Relaxed point defects in CuIn3As2Se2 (P-4m2)

Each is one defect in a periodic cell, named by the atoms that it adds and removes. Nearby atoms may have rearranged, and its site needn't be the most stable one. Unless it was free, the lattice is the bulk crystal's, which may come from another functional.

One interstitial H atom (As16Cu8HIn24Se16, charge +1), loosely relaxed in r2SCAN+rVV10:
65
Lattice="-8.4482 -8.4482 0 8.4482 -8.4482 0 0 -8.4482 11.7306" pbc="T T T"
Cu -0.009 -16.875 0.016
Cu -0.002 -12.682 0
Cu -4.23 -8.455 0.004
Cu 4.226 -8.455 0.002
Cu -0.003 -8.534 0.085
Cu -0.007 -3.781 0.37
Se -2.112 -12.683 1.199
Se 2.103 -12.679 1.197
Se -6.346 -8.451 1.197
Se -2.133 -8.455 1.219
Se 2.122 -8.454 1.218
Se 6.327 -8.451 1.203
Se -2.157 -4.238 1.225
Se 2.144 -4.235 1.229
In -2.113 -14.789 2.772
In 2.115 -14.788 2.767
In -2.102 -10.581 2.772
In 2.108 -10.578 2.773
In -6.329 -10.539 2.791
In 6.333 -10.544 2.789
In -2.102 -6.361 2.804
In 2.105 -6.36 2.802
As 0.001 -19.016 4.313
As -4.219 -14.787 4.311
As 0.002 -14.788 4.299
As 4.22 -14.785 4.309
As -4.211 -10.57 4.301
As 0.003 -10.562 4.313
As 4.217 -10.569 4.304
As 0.002 -6.34 4.332
In 0.001 -16.891 5.847
In 0.001 -12.683 5.845
In -4.212 -8.457 5.84
In 4.216 -8.458 5.845
In -0.001 -21.119 5.875
In -4.237 -12.673 5.853
In 4.233 -12.673 5.856
In 0.003 -8.46 5.873
As -2.115 -16.922 7.39
As 2.123 -16.925 7.388
As -6.333 -12.672 7.415
As 6.335 -12.672 7.415
As -2.111 -12.642 7.393
As 2.112 -12.645 7.399
As -2.115 -8.442 7.406
As 2.122 -8.447 7.41
In 2.276 -14.784 8.848
In -2.254 -14.777 8.851
In -2.137 -10.543 8.949
In -2.107 -19.016 8.96
In 2.121 -19.017 8.959
In -6.348 -14.784 8.95
In 6.362 -14.783 8.952
In 2.153 -10.546 8.953
Se 0.01 -15.078 10.332
Se 0.01 -23.234 10.533
Se -4.208 -19.01 10.538
Se 0.009 -19.027 10.526
Se 4.227 -19.008 10.534
Se -4.236 -14.792 10.538
Se 4.256 -14.79 10.542
Se 0.007 -10.497 10.483
H 0.019 -13.749 11.136
Cu -4.207 -21.119 11.717
Cu 4.204 -21.118 11.709

One interstitial H atom (As16Cu8HIn24Se16, charge -1), loosely relaxed in r2SCAN+rVV10:
65
Lattice="-8.4482 -8.4482 0 8.4482 -8.4482 0 0 -8.4482 11.7306" pbc="T T T"
Cu -4.249 -12.665 0.029
Cu 4.207 -12.689 0.02
Cu -0.004 -8.458 0.016
Cu 4.222 -8.451 -0.001
Se -2.103 -12.694 1.174
Se 2.095 -12.691 1.213
Se -2.118 -8.453 1.224
Se 6.336 -8.454 1.216
Se -6.338 -8.446 1.184
Se 2.108 -8.448 1.218
Se -2.105 -4.215 1.176
Se 2.093 -4.189 1.226
In -2.104 -14.781 2.777
In 2.145 -14.84 2.831
In -2.034 -10.599 2.757
In 2.131 -10.578 2.771
In 6.34 -10.577 2.776
In -2.039 -6.31 2.763
In 2.134 -6.312 2.768
In -6.303 -10.477 2.86
As -0.018 -19.054 4.321
As -4.212 -14.801 4.32
As -0.008 -14.753 4.315
As 4.307 -14.663 4.272
As -4.128 -10.694 4.276
As 4.234 -10.552 4.319
As 0.038 -10.543 4.333
As 0.04 -6.362 4.332
H 2.255 -16.919 4.423
In 3.788 -16.903 5.514
In 0.073 -16.903 5.819
In -4.177 -12.72 5.906
In -0.001 -12.662 5.872
In 4.268 -12.636 5.902
In -0.124 -8.452 5.923
In 4.206 -8.452 5.876
In -0.004 -4.249 5.877
As -2.377 -8.45 7.253
As -2.095 -16.897 7.385
As -6.321 -12.668 7.419
As 2.127 -12.68 7.42
As 2.066 -8.449 7.396
As 2.075 -16.899 7.511
As -2.079 -12.674 7.461
As 6.364 -12.681 7.46
In 6.315 -14.879 8.897
In -6.334 -14.793 8.948
In 2.115 -10.553 8.948
In -2.13 -10.472 8.893
In -2.1 -18.987 8.954
In 2.127 -19.022 8.999
In -2.092 -14.812 8.962
In 2.126 -14.775 8.999
Se -0.015 -23.256 10.489
Se -4.216 -19.009 10.522
Se 0.002 -19.02 10.543
Se 4.252 -19.021 10.545
Se -4.215 -14.792 10.52
Se 4.249 -14.776 10.547
Se -0.015 -10.543 10.489
Se 0.007 -14.782 10.554
Cu 0.014 -21.153 11.704
Cu -4.221 -16.901 11.725
Cu 0.018 -12.645 11.712
Cu -0.002 -8.452 11.724

One interstitial Cl atom (As16ClCu8In24Se16, charge -1), relaxed in r2SCAN+rVV10:
65
Lattice="-8.4482 -8.4482 0 8.4482 -8.4482 0 0 -8.4482 11.7306" pbc="T T T"
Cu -0.016 -8.457 0.02
Cu 4.233 -8.457 0.008
Se -6.347 -8.451 1.077
Se -2.118 -12.676 1.16
Se 2.106 -12.627 1.175
Se -2.124 -8.453 1.227
Se 2.108 -8.453 1.198
Se 6.331 -8.451 1.222
Se 2.106 -4.277 1.175
Se -2.117 -4.229 1.161
In 2.118 -14.754 2.751
In -2.158 -14.75 2.763
In -6.326 -10.596 2.752
In -2.062 -10.603 2.764
In 2.119 -10.553 2.772
In 6.296 -10.602 2.762
In 2.113 -6.352 2.771
In -2.066 -6.302 2.766
As -0.087 -19.121 4.298
Cl 2.126 -16.901 4.299
As -4.247 -14.808 4.317
As -0.092 -14.686 4.299
As 4.32 -14.673 4.307
As -4.123 -10.674 4.305
As 0.028 -10.544 4.316
As 4.207 -10.541 4.317
As 0.024 -6.366 4.316
In -0.048 -16.905 5.84
In -4.179 -8.451 5.843
In -4.199 -12.718 5.884
In -0.03 -12.639 5.877
In 4.249 -12.628 5.886
In 0.013 -8.456 5.874
In 4.212 -8.45 5.873
In -0.03 -4.272 5.875
As -2.139 -16.896 7.435
As -6.339 -12.654 7.411
As 2.109 -12.695 7.415
As -2.083 -8.447 7.431
As 2.115 -8.449 7.428
As 2.109 -16.897 7.477
As -2.111 -12.676 7.453
As 6.339 -12.668 7.453
In -6.334 -14.766 8.945
In 2.115 -10.579 8.945
In -2.107 -19.002 8.972
In 2.109 -18.991 8.984
In -2.105 -14.789 8.972
In 2.111 -14.805 8.99
In 6.337 -14.785 8.965
In -2.11 -10.556 8.965
Se 0.006 -23.231 10.52
Se -4.222 -19.017 10.522
Se -0.007 -19.015 10.549
Se 4.24 -19.012 10.533
Se -4.222 -14.781 10.52
Se 4.242 -14.793 10.539
Se 0.006 -10.566 10.52
Se -0.006 -14.789 10.553
Cu 0.003 -21.131 11.72
Cu -4.21 -16.899 11.71
Cu 8.424 -16.899 11.707
Cu -4.231 -12.674 11.72
Cu 0.003 -12.669 11.719
Cu 4.216 -12.678 11.719

One interstitial Cl atom (As16ClCu8In24Se16, charge +1), relaxed in r2SCAN+rVV10:
65
Lattice="-8.4482 -8.4482 0 8.4482 -8.4482 0 0 -8.4482 11.7306" pbc="T T T"
Cu 0.012 -12.687 0.022
Cu -4.191 -12.642 0.002
Cu -4.208 -8.433 0.005
Cu 4.242 -8.437 0.002
Cu -0.003 -16.614 0.138
Cu -0.004 -8.77 0.221
Cu 0.014 -3.553 0.363
Se -2.091 -12.676 1.214
Se 2.131 -12.682 1.189
Se 2.142 -8.47 1.247
Se -6.311 -8.411 1.238
Se 2.15 -4.174 1.228
Se -2.14 -8.471 1.28
Se 6.318 -8.407 1.255
Se -2.114 -4.173 1.253
In -2.089 -14.755 2.829
In 2.134 -14.757 2.806
In -2.074 -10.601 2.821
In 2.111 -10.598 2.78
In -6.321 -10.526 2.803
In 6.355 -10.519 2.828
In -2.054 -6.313 2.797
In 2.102 -6.313 2.768
As 0.027 -19.01 4.335
As -4.233 -14.766 4.295
As 0.031 -14.777 4.343
As 4.268 -14.774 4.293
As -4.194 -10.609 4.293
As 4.214 -10.591 4.288
As 0.034 -6.341 4.343
As 0.032 -10.578 4.351
In -4.138 -8.476 5.768
In 4.168 -8.47 5.767
In 0.032 -16.902 5.878
In -8.429 -12.675 5.883
In -4.223 -12.681 5.869
In 0.022 -12.685 5.91
In 4.231 -12.678 5.857
In 0.028 -8.456 5.889
As -2.172 -16.982 7.277
As 2.223 -16.965 7.304
As -6.316 -12.694 7.426
As -2.118 -12.699 7.421
As 2.152 -12.696 7.442
As 6.341 -12.697 7.401
As -2.099 -8.47 7.401
As 2.149 -8.467 7.415
In -2.202 -14.906 8.831
In -2.137 -19.02 8.903
In 2.2 -19.012 8.915
In 2.245 -14.893 8.869
In -6.266 -14.807 8.947
In 6.319 -14.806 8.929
In -2.091 -10.571 8.959
In 2.162 -10.566 8.971
Cl -0.002 -13.098 10.115
Se 0.013 -15.705 10.16
Se 0.022 -23.148 10.462
Se 0.028 -19.087 10.467
Se -4.183 -18.987 10.547
Se 4.263 -18.988 10.544
Se 0.032 -10.152 10.533
Se -4.173 -14.774 10.552
Se 4.245 -14.769 10.559
Cu -4.192 -12.646 11.723

One interstitial Cl atom (As16ClCu8In24Se16, atomic moments summing to 0.8 μB), relaxed in r2SCAN+rVV10:
65
Lattice="-8.4482 -8.4482 0 8.4482 -8.4482 0 0 -8.4482 11.7306" pbc="T T T"
Cu 0.01 -12.79 0.1
Cu -0.002 -16.535 0.202
Cu -0.015 -8.842 0.232
Cu 0 -3.554 0.257
Se -2.116 -12.7 1.236
Se 2.146 -12.701 1.223
Se 2.134 -8.482 1.228
Se -2.098 -4.178 1.228
Se 2.113 -4.192 1.183
Se -2.134 -8.472 1.27
Se -6.297 -8.389 1.251
Se 6.308 -8.387 1.276
In 2.102 -6.324 2.743
In 2.14 -14.76 2.85
In -2.062 -10.6 2.811
In 2.118 -10.591 2.782
In -6.338 -10.543 2.762
In 6.37 -10.528 2.809
In -2.054 -6.311 2.783
In -2.102 -14.755 2.874
As -4.206 -10.618 4.249
As 0.032 -19.001 4.331
As -4.262 -14.784 4.311
As 4.288 -14.78 4.313
As 4.231 -10.597 4.279
As 0.036 -6.337 4.331
As 0.029 -14.781 4.372
As 0.038 -10.574 4.351
In -4.244 -12.671 5.847
In -4.144 -8.507 5.762
In 4.191 -8.494 5.792
In 0.037 -16.911 5.918
In -8.425 -12.671 5.879
In 0.02 -12.673 5.931
In 4.242 -12.673 5.866
In 0.033 -8.446 5.891
As -2.171 -16.917 7.317
As 2.245 -16.92 7.323
As -6.317 -12.66 7.428
As -2.153 -12.672 7.391
As 2.164 -12.678 7.448
As 6.35 -12.661 7.405
As -2.099 -8.473 7.394
As 2.152 -8.472 7.421
In -2.089 -18.976 8.927
In 2.154 -18.973 8.941
In -6.245 -14.79 8.927
In -2.065 -14.814 8.923
In 2.138 -14.841 8.945
In 6.314 -14.793 8.905
In -2.048 -10.573 8.983
In 2.12 -10.56 9.013
Cl -0.08 -12.999 9.931
Se 0.034 -16 9.994
Se 0.028 -23.154 10.432
Se 0.028 -19.245 10.529
Se -4.179 -18.989 10.543
Se 4.263 -18.994 10.535
Se -4.156 -14.768 10.537
Se 4.244 -14.775 10.536
Se 0.032 -10.034 10.582
Cu -4.204 -21.101 11.716
Cu -4.203 -16.878 11.721
Cu 4.241 -16.885 11.718
Cu -4.193 -12.65 11.721

One interstitial Li atom (As32Cu16In48LiSe32, charge +1), relaxed in r2SCAN+rVV10:
129
Lattice="8.4482 8.4482 -11.7306 8.4482 -8.4482 -11.7306 -8.4482 8.4482 -11.7306" pbc="T T T"
As 8.45 6.336 -30.891
In 4.223 8.449 -29.31
As 6.336 4.224 -27.768
As 10.562 4.224 -27.768
As 6.332 8.449 -27.763
In 2.115 2.107 -26.229
In 6.343 2.108 -26.226
In 10.554 2.108 -26.226
In 14.781 2.107 -26.229
In 2.115 6.336 -26.23
In 6.342 6.333 -26.226
In 10.556 6.333 -26.226
In 2.115 10.563 -26.229
Se 4.223 2.114 -24.657
Se 8.448 2.111 -24.654
Se 12.673 2.115 -24.657
Se 4.229 6.34 -24.664
Se 8.449 6.337 -24.658
Se 4.229 10.554 -24.663
Cu 8.448 -0.001 -23.452
Cu 4.233 4.231 -23.462
Cu 8.448 4.226 -23.456
Cu 12.663 4.232 -23.461
Cu 0 8.449 -23.452
Cu 4.229 8.448 -23.453
Cu 0 12.661 -23.458
Se 6.338 4.228 -22.253
Se 10.558 4.228 -22.253
Se 2.116 4.252 -22.269
Se 2.114 8.45 -22.259
Se 6.337 8.45 -22.251
Se 2.117 12.648 -22.268
Se 2.114 0.001 -22.21
Se 6.333 0.001 -22.248
Se 10.563 0.001 -22.248
Se 14.781 0.001 -22.21
Li 0.002 0 -20.818
In 6.359 2.119 -20.686
In 10.543 2.119 -20.686
In 2.192 2.203 -20.659
In 6.34 6.34 -20.68
In 2.121 6.355 -20.676
In 2.121 10.546 -20.675
In 2.191 14.696 -20.658
As 0.002 2.113 -19.16
As 4.266 -2.122 -19.112
As 8.449 -2.114 -19.128
As 12.633 -2.121 -19.112
As 4.266 2.122 -19.113
As 8.451 2.115 -19.129
As 12.635 2.123 -19.113
As 0.001 6.341 -19.147
As 4.23 6.341 -19.137
As 8.449 6.339 -19.138
As 0.001 10.557 -19.147
As 4.23 10.557 -19.137
In 0.002 0 -17.552
In 4.23 0.001 -17.58
In 8.45 0.001 -17.587
In -4.231 4.246 -17.575
In 4.234 4.245 -17.575
In 8.45 4.232 -17.588
In 0.002 4.251 -17.579
In -4.223 8.45 -17.585
In 0.001 8.449 -17.582
In 4.225 8.449 -17.585
In 0.001 12.647 -17.578
In -4.232 12.653 -17.574
In 4.233 12.653 -17.574
As 6.343 -4.228 -16.029
As 10.555 -4.228 -16.029
As 2.121 0.001 -16.032
As 6.341 0.001 -16.034
As 10.56 0.001 -16.035
As -2.111 4.225 -16.038
As 2.114 4.225 -16.038
As 6.344 4.23 -16.029
As 10.556 4.229 -16.029
As -2.111 8.449 -16.037
As 2.113 8.449 -16.036
As 6.338 8.449 -16.037
In 6.335 -2.112 -14.499
In -2.106 2.117 -14.495
In 2.109 2.117 -14.495
In 6.335 2.115 -14.498
In -6.332 6.343 -14.499
In -2.105 6.341 -14.496
In 2.107 6.341 -14.496
In 6.334 6.343 -14.498
Se 8.448 -6.327 -12.926
Se 4.221 -2.107 -12.933
Se 8.449 -2.106 -12.93
Se 0.001 2.109 -12.927
Se 4.221 2.106 -12.932
Se 8.449 2.106 -12.93
Se -4.224 6.331 -12.927
Se 0.001 6.334 -12.923
Se 4.225 6.331 -12.926
Se 8.449 6.326 -12.926
Cu 8.448 -4.212 -11.728
Cu 0 -0.001 -11.722
Cu 4.219 0 -11.722
Cu -4.214 4.216 -11.73
Cu 0 4.221 -11.725
Cu 4.215 4.216 -11.73
Cu -4.218 8.447 -11.734
Cu 4.218 8.448 -11.734
Se 6.331 -4.196 -10.538
Se 2.11 0.002 -10.52
Se 6.333 0.002 -10.528
Se -2.11 4.223 -10.522
Se 2.11 4.224 -10.522
Se 6.332 4.2 -10.538
In -2.091 6.332 -8.955
In 2.093 6.333 -8.955
In 6.261 -6.245 -8.928
In 2.11 -2.108 -8.95
In 6.329 -2.093 -8.944
In -2.108 2.112 -8.949
In 2.109 2.112 -8.95
In 6.329 2.098 -8.944
In 6.26 6.249 -8.927
As 4.221 -2.107 -7.407
As 0.001 2.112 -7.407
As 4.22 2.11 -7.407
In 0 0.002 -5.858
In 0.001 4.218 -5.857
As 2.111 0.001 -4.307
Cu 0 -0.001 -0.045

One interstitial B atom (As16BCu8In24Se16, charge +3), loosely relaxed in r2SCAN+rVV10:
65
Lattice="-8.4482 -8.4482 0 8.4482 -8.4482 0 0 -8.4482 11.7306" pbc="T T T"
Cu -0.039 -4.176 0.004
Cu -0.1 -16.885 0.233
Se -2.141 -12.617 1.134
Se 2.085 -12.552 1.115
Se 6.2 -8.488 1.231
Se -2.074 -8.445 1.229
Se 2.114 -8.421 1.203
Se -2.145 -4.222 1.183
Se 2.084 -4.233 1.158
Se -6.324 -8.472 1.349
B 0.398 -16.37 2.109
In -2.358 -14.671 2.685
In -2.167 -10.569 2.755
In 6.29 -10.64 2.818
In 2.134 -10.502 2.769
In -2.07 -6.314 2.75
In 2.078 -6.32 2.763
In 2.342 -14.377 2.881
In -6.359 -10.782 2.92
As -0.007 -15.261 3.721
As -0.021 -10.633 4.247
As -4.219 -10.539 4.346
As 4.198 -10.547 4.343
As 0 -6.402 4.31
As -0.055 -19.148 4.36
As 4.347 -14.754 4.399
As -4.3 -14.748 4.351
In 0.01 -17.011 5.846
In -0.007 -8.515 5.842
In -4.232 -16.879 5.876
In 4.212 -16.895 5.911
In -4.255 -12.644 5.898
In 4.278 -12.62 5.926
In -0.008 -4.353 5.918
In 0.011 -12.412 6.109
As 2.086 -16.864 7.403
As -2.097 -16.85 7.381
As -6.35 -12.68 7.447
As -2.097 -8.438 7.408
As 2.095 -8.443 7.4
As -2.152 -12.694 7.459
As 2.165 -12.666 7.48
As 6.364 -12.672 7.479
In -2.074 -18.965 8.934
In 2.081 -18.994 8.934
In -6.363 -14.8 8.963
In -2.097 -14.805 9.003
In 2.082 -14.794 8.995
In 6.334 -14.797 8.983
In -2.115 -10.522 8.963
In 2.102 -10.495 8.991
Se -4.207 -19.028 10.501
Se 0.006 -18.971 10.529
Se 4.21 -19.028 10.487
Se -4.244 -14.76 10.529
Se 4.216 -14.785 10.527
Se -0.004 -23.247 10.575
Se -0.005 -14.748 10.566
Se -0.016 -10.491 10.575
Cu -3.88 -16.897 11.423
Cu 4.141 -16.921 11.631
Cu -0.03 -21.097 11.68
Cu 4.218 -21.099 11.722
Cu 0.022 -16.871 11.721
Cu 4.195 -12.678 11.724

One interstitial B atom (As16BCu8In24Se16, charge +1), loosely relaxed in r2SCAN+rVV10:
65
Lattice="-8.4482 -8.4482 0 8.4482 -8.4482 0 0 -8.4482 11.7306" pbc="T T T"
Cu -0.003 -8.454 0.007
Cu 0.007 -4.31 0.035
Cu -4.166 -12.645 0.058
Cu 4.299 -12.62 0.072
Cu 0.06 -12.524 0.079
Cu -0.214 -0.503 0.208
Se -6.277 -8.927 0.555
B 0.951 -15.813 0.776
Se -2.059 -12.658 1.25
Se 2.183 -12.392 1.22
Se 2.1 -8.398 1.211
Se 2.131 -4.217 1.182
Se -2.075 -8.426 1.264
Se 6.224 -8.417 1.28
Se -2.071 -4.213 1.265
In 1.674 -14.578 2.552
In -6.31 -10.57 2.744
In 6.338 -10.569 2.836
In -2.068 -10.546 2.81
In -2.267 -6.312 2.847
In 2.021 -6.305 2.758
In -2.151 -14.72 2.888
In 2.157 -10.417 2.875
As 3.914 -14.771 4.133
As 0.047 -18.921 4.305
As -4.33 -14.795 4.311
As -4.211 -10.517 4.299
As -0.078 -6.297 4.299
As 0.026 -10.487 4.369
As 4.264 -10.548 4.4
As -0.081 -14.679 4.456
In 4.179 -16.795 5.79
In 4.19 -12.755 5.832
In -4.282 -12.667 5.821
In -8.425 -12.637 5.831
In -4.215 -16.871 5.916
In 0.027 -16.839 5.906
In 0.006 -8.368 5.899
In 0.002 -12.562 5.959
As -2.091 -16.874 7.426
As 2.145 -16.874 7.434
As 6.365 -12.752 7.381
As -2.181 -12.678 7.374
As -6.35 -12.647 7.437
As -2.144 -8.415 7.385
As 2.139 -12.629 7.459
As 2.113 -8.427 7.47
In -2.043 -19.05 8.848
In -2.26 -10.564 8.855
In 2.121 -18.978 8.972
In -6.185 -14.757 8.966
In -2.036 -14.754 8.952
In 2.155 -14.758 8.96
In 6.377 -14.831 9.024
In 2.13 -10.534 9.019
Se -0.142 -10.765 10.391
Se -4.099 -19.077 10.45
Se -0.007 -18.97 10.494
Se 0.051 -14.814 10.529
Se 4.214 -18.988 10.552
Se -4.115 -14.715 10.563
Se 4.271 -14.74 10.567
Se 0.268 -23.181 10.769
Cu -3.892 -16.913 11.451
Cu 4.172 -16.868 11.699

One interstitial B atom (As16BCu8In24Se16, charge -1), loosely relaxed in r2SCAN+rVV10:
65
Lattice="-8.4482 -8.4482 0 8.4482 -8.4482 0 0 -8.4482 11.7306" pbc="T T T"
Cu -4.231 -12.639 0.016
Cu -4.134 -8.477 0.023
Cu 4.213 -8.466 0.015
Cu -4.133 -4.189 0.026
Cu 0.034 -4.182 0.002
Cu -0.001 -16.861 0.184
Cu 0.007 -12.735 0.17
B -0.06 -14.799 0.821
Se -2.173 -12.422 1.246
Se 2.211 -12.425 1.188
Se -6.235 -8.701 1.188
Se -2.057 -8.373 1.235
Se 2.118 -8.404 1.229
Se -2.059 -4.294 1.241
Se 2.121 -4.269 1.229
Se 6.264 -8.7 1.251
In 1.772 -14.788 2.4
In -1.841 -14.785 2.49
In -6.341 -10.674 2.845
In 6.282 -10.705 2.849
In -2.167 -10.414 2.843
In 2.106 -10.449 2.844
In 2.177 -6.337 2.832
In -2.199 -6.335 2.869
As -4.027 -14.785 4.177
As 3.975 -14.789 4.157
As 0.006 -6.336 4.308
As -0.02 -19.032 4.366
As 0.021 -14.785 4.389
As -4.25 -10.564 4.394
As 4.197 -10.564 4.396
As -0.024 -10.54 4.362
In -4.162 -16.826 5.824
In 4.153 -16.82 5.82
In 4.15 -12.757 5.821
In -4.162 -12.746 5.827
In 0.005 -16.895 5.899
In 0.004 -12.677 5.897
In 0.013 -8.412 5.885
In 0.013 -4.262 5.888
As -6.291 -12.685 7.401
As 6.301 -12.696 7.374
As -2.146 -8.426 7.375
As 2.157 -8.426 7.398
As -2.103 -16.893 7.456
As 2.112 -16.902 7.466
As -2.102 -12.677 7.457
As 2.109 -12.664 7.467
In -2.12 -19.041 8.938
In -6.207 -14.781 8.944
In 6.155 -14.785 8.914
In -2.121 -10.53 8.938
In 2.134 -19.033 8.972
In -2.108 -14.784 8.997
In 2.063 -14.782 8.989
In 2.131 -10.526 8.966
Se -0.039 -23.241 10.47
Se -0.001 -19.068 10.527
Se -4.203 -19.003 10.513
Se 4.248 -19.004 10.52
Se -0.002 -10.507 10.522
Se -4.198 -14.78 10.615
Se -0.014 -14.781 10.575
Se 4.183 -14.776 10.591
Cu 0.036 -16.938 11.725

One interstitial B atom (As16BCu8In24Se16, atomic moments summing to 0.6 μB), loosely relaxed in r2SCAN+rVV10:
65
Lattice="-8.4482 -8.4482 0 8.4482 -8.4482 0 0 -8.4482 11.7306" pbc="T T T"
Cu -4.208 -12.666 0.018
Cu -0.016 -4.272 0.001
Cu 4.263 -12.619 0.074
Cu 0.067 -12.537 0.093
Cu -0.123 -0.387 0.186
Se -6.19 -9.021 0.629
B 1.201 -15.812 0.841
Se -2.089 -12.67 1.211
Se 2.077 -8.401 1.194
Se 6.244 -8.419 1.245
Se -2.09 -4.208 1.248
Se 2.098 -4.23 1.18
Se 2.176 -12.379 1.271
Se -2.084 -8.438 1.257
In 1.785 -14.592 2.635
In 2.026 -6.318 2.747
In -6.326 -10.613 2.779
In -2.09 -10.57 2.795
In 6.326 -10.551 2.809
In -2.243 -6.311 2.832
In -2.136 -14.736 2.854
In 2.135 -10.386 2.887
As 3.972 -14.769 4.174
As 0.018 -18.925 4.307
As -4.316 -14.784 4.295
As -4.22 -10.549 4.306
As -0.067 -6.303 4.296
As -0.081 -14.664 4.443
As -0.007 -10.479 4.369
As 4.253 -10.519 4.377
In 4.188 -16.824 5.799
In -4.294 -12.679 5.84
In 4.181 -12.714 5.823
In 8.428 -12.637 5.83
In -4.235 -16.857 5.901
In 0.002 -16.825 5.89
In -0.07 -8.37 5.917
In -0.04 -12.557 5.956
As 6.322 -12.777 7.347
As -2.11 -16.864 7.418
As 2.122 -16.886 7.414
As -6.379 -12.674 7.437
As -2.198 -12.652 7.399
As 2.109 -12.641 7.437
As 2.087 -8.436 7.441
As -2.193 -8.337 7.419
In -2.046 -19.076 8.785
In -2.252 -10.505 8.842
In 2.126 -14.77 8.943
In -2.04 -14.747 8.945
In 2.111 -18.99 8.958
In -6.173 -14.79 8.966
In 2.128 -10.547 8.999
In 6.467 -14.764 9.166
Se -4.089 -19.088 10.412
Se -0.134 -10.694 10.391
Se -0.026 -18.998 10.472
Se 4.203 -18.988 10.534
Se 0.024 -14.805 10.524
Se 4.187 -14.756 10.545
Se -4.101 -14.717 10.555
Se 0.489 -23.247 10.941
Cu -3.903 -16.922 11.445
Cu -0.023 -16.917 11.715
Cu 4.164 -16.872 11.692

One interstitial B atom (As16BCu8In24Se16, charge +2, atomic moments summing to 0.6 μB), loosely relaxed in r2SCAN+rVV10:
65
Lattice="-8.4482 -8.4482 0 8.4482 -8.4482 0 0 -8.4482 11.7306" pbc="T T T"
Cu 4.193 -12.636 0.015
Cu -0.002 -8.456 0.024
Cu 4.191 -4.258 0.02
Cu -0.079 -16.915 0.572
Se 2.062 -12.565 1.133
Se 2.062 -4.334 1.141
Se -2.147 -12.648 1.172
Se -2.12 -8.452 1.219
Se 2.121 -8.451 1.177
Se 6.102 -8.451 1.196
Se -2.144 -4.252 1.168
Se -6.334 -8.447 1.505
B 0.466 -16.899 2.718
In -2.264 -14.731 2.73
In 6.183 -10.62 2.729
In -2.075 -10.571 2.765
In 2.114 -10.509 2.784
In 2.111 -6.393 2.784
In -2.071 -6.328 2.761
In 2.312 -14.439 2.859
In -6.133 -10.902 2.856
As 0.021 -18.667 3.964
As 0.022 -15.134 3.966
As 0.011 -10.569 4.31
As 0.01 -6.336 4.313
As -4.262 -14.745 4.367
As 4.331 -14.742 4.404
As -4.121 -10.6 4.406
As 4.189 -10.594 4.37
In 0.001 -21.01 5.722
In 0.002 -12.79 5.72
In 4.186 -16.894 5.881
In -0.018 -8.455 5.893
In 4.205 -8.444 5.855
In -0.045 -16.902 5.98
In -4.215 -12.691 6.009
In 4.234 -12.651 6.011
As 2.098 -16.894 7.433
As -6.414 -12.674 7.408
As -2.027 -12.704 7.424
As 2.033 -12.671 7.409
As 6.421 -12.643 7.427
As -2.13 -8.448 7.415
As 2.099 -8.445 7.418
As -2.173 -16.897 7.458
In 2.078 -19.024 8.948
In -2.117 -19.012 8.992
In -6.413 -14.799 8.974
In -2.119 -14.781 8.991
In 2.077 -14.766 8.951
In 6.396 -14.792 8.964
In -2.057 -10.554 8.961
In 2.035 -10.542 8.969
Se -4.272 -19.058 10.519
Se -0.005 -19.004 10.545
Se 4.225 -19.038 10.462
Se -0.008 -14.799 10.546
Se -4.268 -14.742 10.526
Se 4.226 -14.747 10.461
Se -0.008 -23.331 10.641
Se -0.008 -10.476 10.634
Cu -3.947 -16.905 11.405
Cu 4.109 -16.893 11.528
Cu -0.053 -21.151 11.667
Cu -0.047 -12.654 11.668

One interstitial Al atom (AlAs16Cu8In24Se16, charge +3), relaxed in r2SCAN+rVV10:
65
Lattice="-8.4482 -8.4482 0 8.4482 -8.4482 0 0 -8.4482 11.7306" pbc="T T T"
Cu 4.213 -12.67 0.01
Cu 0.009 -8.454 0.002
Cu 8.435 -8.45 0.011
Cu 4.214 -4.227 0.011
Se -2.116 -12.632 1.147
Se 2.092 -12.632 1.147
Se -2.116 -4.267 1.145
Se 2.092 -4.271 1.145
Se -2.101 -8.453 1.201
Se 2.12 -8.451 1.183
Se 6.335 -8.451 1.336
Se -6.36 -8.45 1.326
Al 0 -16.898 2.622
In 2.09 -10.547 2.744
In 2.088 -6.355 2.744
In -2.093 -6.347 2.747
In -2.283 -14.582 2.827
In 2.28 -14.586 2.818
In -6.165 -10.762 2.813
In 6.166 -10.767 2.827
In -2.091 -10.556 2.754
As 0.001 -18.92 4.192
As -0.002 -14.877 4.193
As 0.003 -10.572 4.292
As -0.001 -6.331 4.289
As -4.317 -14.774 4.369
As 4.31 -14.776 4.369
As -4.139 -10.574 4.371
As 4.132 -10.576 4.369
In 0.004 -8.45 5.85
In -4.23 -16.899 5.89
In 4.238 -16.899 5.891
In -4.226 -12.675 5.93
In 4.221 -12.675 5.929
In 0.013 -12.63 5.893
In 0.011 -4.273 5.888
In 0 -16.898 5.985
As -2.139 -16.9 7.44
As 2.147 -16.9 7.437
As -2.091 -12.709 7.422
As 2.104 -12.709 7.44
As -6.346 -12.646 7.438
As 6.357 -12.642 7.42
As -2.089 -8.451 7.404
As 2.1 -8.452 7.404
In -6.355 -14.801 8.943
In 6.372 -14.791 8.928
In -2.076 -10.56 8.93
In 2.093 -10.554 8.94
In -2.092 -19.005 8.984
In 2.115 -19 8.991
In -2.093 -14.795 8.984
In 2.117 -14.802 8.996
Se 0.004 -23.245 10.536
Se -4.241 -19.038 10.508
Se 0.01 -19.003 10.548
Se 4.271 -19.036 10.509
Se -4.241 -14.76 10.511
Se 0.009 -14.8 10.549
Se 4.274 -14.76 10.512
Se 0.005 -10.551 10.538
Cu -3.974 -16.9 11.458
Cu 4.082 -16.899 11.533
Cu -0.007 -21.123 11.689
Cu -0.007 -12.677 11.686
